Relaxed crystal structures

Sm3AuO6 (P-1), relaxed in PBE:
{"group": "P-1", "cell": {"a": 3.743, "b": 5.663, "c": 7.16, "alpha": 90.6, "beta": 102.61, "gamma": 91.15}, "sites": [["Sm", "1a", 0, 0, 0], ["Sm", "2i", 0.3914, 0.4706, 0.7346], ["Au", "1b", 0, 0, 0.5], ["O", "2i", 0.1245, 0.7944, 0.2928], ["O", "2i", 0.154, 0.3038, 0.3855], ["O", "2i", 0.4823, 0.7439, 0.9779]]}

KSm2AuO5 (P4/mbm), no spin, relaxed in PBE:
{"group": "P4/mbm", "cell": {"a": 6.752, "c": 5.953}, "sites": [["K", "2a", 0, 0, 0], ["Sm", "4h", 0.1781, 0.6781, 0.5], ["Au", "2d", 0, 0.5, 0], ["O", "2b", 0, 0, 0.5], ["O", "8k", 0.3659, 0.8659, 0.2577]]}

KSmTe2 (Fd-3m), no spin, relaxed in PBE:
{"group": "Fd-3m", "origin": 2, "cell": {"a": 13.318}, "sites": [["K", "16c", 0, 0, 0], ["Sm", "16d", 0.5, 0.5, 0.5], ["Te", "32e", 0.2616, 0.2616, 0.2616]]}

LiSm2AuO6 (P21/c), no spin, relaxed in PBE:
{"group": "P2_1/n", "cell": {"a": 5.433, "b": 5.836, "c": 7.749, "beta": 89.39}, "sites": [["Sm", "4e", -0.0199, 0.0755, 0.2485], ["Au", "2b", 0.5, 0, 0], ["Li", "2c", 0, 0.5, 0], ["O", "4e", 0.1085, 0.462, 0.2524], ["O", "4e", 0.6819, 0.2938, 0.0569], ["O", "4e", 0.8034, 0.8125, 0.0518]]}

AgBaSmTe3 (Cmcm), no spin, relaxed in PBE:
{"group": "Cmcm", "cell": {"a": 4.561, "b": 15.211, "c": 11.629}, "sites": [["Ba", "4c", 0, 0.7557, 0.25], ["Sm", "4a", 0, 0, 0], ["Ag", "4c", 0, 0.471, 0.25], ["Te", "8f", 0, 0.3605, 0.0555], ["Te", "4c", 0, 0.0821, 0.25]]}

CsAgSm2Te4 (Cmcm), no spin, relaxed in PBE:
{"group": "Cmcm", "cell": {"a": 4.574, "b": 15.786, "c": 16.057}, "sites": [["Cs", "4c", 0, 0.1189, 0.25], ["Sm", "8f", 0, 0.3694, 0.0666], ["Ag", "4c", 0, 0.8367, 0.25], ["Te", "8f", 0, 0.2606, 0.6027], ["Te", "4c", 0, 0.4377, 0.25], ["Te", "4a", 0, 0, 0]]}

Sm2MgPdO6 (P21/c), relaxed in PBE:
{"group": "P2_1/n", "cell": {"a": 5.435, "b": 5.724, "c": 7.796, "beta": 90.27}, "sites": [["Sm", "4e", -0.0184, 0.0665, 0.2493], ["Pd", "2b", 0.5, 0, 0], ["Mg", "2c", 0, 0.5, 0], ["O", "4e", 0.1054, 0.4643, 0.2531], ["O", "4e", 0.6917, 0.2962, 0.0555], ["O", "4e", 0.8008, 0.8031, 0.0533]]}
